Relaxed crystal structures

Tl3CrMoCl9 (R3m), relaxed in r2SCAN:
{"group": "R3m", "cell": {"a": 6.957, "c": 26.577}, "sites": [["Tl", "3a", 0, 0, 0], ["Tl", "3a", 0, 0, 0.1969], ["Tl", "3a", 0, 0, 0.451], ["Cr", "3a", 0, 0, 0.7169], ["Mo", "3a", 0, 0, 0.6001], ["Cl", "9b", 0.1616, 0.8384, 0.763], ["Cl", "9b", 0.1631, 0.8369, 0.549], ["Cl", "9b", 0.1745, 0.8255, 0.3272]]}

Tl3CrWCl9 (R3m), relaxed in r2SCAN:
{"group": "R3m", "cell": {"a": 6.972, "c": 26.304}, "sites": [["Tl", "3a", 0, 0, 0], ["Tl", "3a", 0, 0, 0.1953], ["Tl", "3a", 0, 0, 0.4495], ["Cr", "3a", 0, 0, 0.714], ["W", "3a", 0, 0, 0.6009], ["Cl", "9b", 0.1609, 0.8391, 0.7616], ["Cl", "9b", 0.1617, 0.8383, 0.5488], ["Cl", "9b", 0.1726, 0.8274, 0.3257]]}

Tl3CrWCl9 (R3m), relaxed in r2SCAN:
{"group": "R3m", "cell": {"a": 6.957, "c": 26.782}, "sites": [["Tl", "3a", 0, 0, 0], ["Tl", "3a", 0, 0, 0.1957], ["Tl", "3a", 0, 0, 0.4495], ["Cr", "3a", 0, 0, 0.7176], ["W", "3a", 0, 0, 0.5969], ["Cl", "9b", 0.1635, 0.8365, 0.7617], ["Cl", "9b", 0.1628, 0.8372, 0.5465], ["Cl", "9b", 0.1779, 0.8221, 0.3242]]}

Tl2CrTiCl6 (C2/m), relaxed in r2SCAN:
{"group": "C2/m", "cell": {"a": 12.168, "b": 6.878, "c": 6.315, "beta": 96.51}, "sites": [["Tl", "4i", 0.3248, 0, 0.7607], ["Cr", "2a", 0, 0, 0], ["Ti", "2c", 0, 0, 0.5], ["Cl", "4i", 0.1751, 0, 0.3243], ["Cl", "8j", 0.9243, 0.2417, 0.2209]]}

Tl2CrTiCl6 (C2), relaxed in r2SCAN:
{"group": "C2", "cell": {"a": 7.02, "b": 12.062, "c": 12.281, "beta": 84.5}, "sites": [["Tl", "2a", 0, 0.66, 0], ["Tl", "2b", 0, 0.6735, 0.5], ["Tl", "4c", -0.0046, 0.3358, 0.2501], ["Cr", "4c", -0.0159, -0.0049, 0.1285], ["Ti", "4c", -0.0131, 0.0068, 0.3769], ["Cl", "2a", 0, 0.1475, 0], ["Cl", "4c", 0.255, 0.91, 0.9682], ["Cl", "4c", 0.7252, 0.0873, 0.2787], ["Cl", "4c", 0.9849, 0.8405, 0.2515], ["Cl", "4c", 0.2259, 0.0805, 0.2247], ["Cl", "2b", 0, 0.1726, 0.5], ["Cl", "4c", 0.2487, 0.926, 0.4759]]}

Tl2CrTiCl6 (P1), relaxed in r2SCAN:
{"group": "P1", "cell": {"a": 6.918, "b": 6.996, "c": 12.577, "alpha": 90.92, "beta": 83.19, "gamma": 119.69}, "sites": [["Tl", "1a", 0.34, 0.66, 0], ["Tl", "1a", 0.3164, 0.6734, 0.5108], ["Tl", "1a", 0.6533, 0.344, 0.235], ["Tl", "1a", 0.6673, 0.3567, 0.7456], ["Cr", "1a", 0.9891, 0.9906, 0.1245], ["Cr", "1a", 0.0186, 0.0232, 0.8721], ["Ti", "1a", 0.9722, 0.997, 0.3807], ["Ti", "1a", 0.0009, 0.0225, 0.6197], ["Cl", "1a", 0.835, 0.1474, 0.015], ["Cl", "1a", 0.3481, 0.1815, 0.9631], ["Cl", "1a", 0.8388, 0.6682, 0.0235], ["Cl", "1a", 0.6342, 0.8159, 0.2877], ["Cl", "1a", 0.183, 0.3666, 0.7221], ["Cl", "1a", 0.1438, 0.8411, 0.2387], ["Cl", "1a", 0.185, 0.8809, 0.731], ["Cl", "1a", 0.1314, 0.3076, 0.2337], ["Cl", "1a", 0.6921, 0.8673, 0.7762], ["Cl", "1a", 0.8126, 0.1679, 0.5126], ["Cl", "1a", 0.3195, 0.1786, 0.4677], ["Cl", "1a", 0.8221, 0.6823, 0.516]]}

Tl2CrVCl6 (C2), relaxed in r2SCAN:
{"group": "C2", "cell": {"a": 7, "b": 12.012, "c": 12.198, "beta": 85.04}, "sites": [["Tl", "2a", 0, 0.66, 0], ["Tl", "2b", 0, 0.6735, 0.5], ["Tl", "4c", 0.9992, 0.3391, 0.2567], ["Cr", "4c", 0.9833, 0.9954, 0.1285], ["V", "4c", 0.9867, 0.0072, 0.3771], ["Cl", "2a", 0, 0.1482, 0], ["Cl", "4c", 0.255, 0.9093, 0.9699], ["Cl", "4c", 0.7273, 0.0873, 0.2783], ["Cl", "4c", 0.9832, 0.8421, 0.2546], ["Cl", "4c", 0.2225, 0.0811, 0.2299], ["Cl", "2b", 0, 0.1704, 0.5], ["Cl", "4c", 0.2437, 0.9274, 0.4797]]}
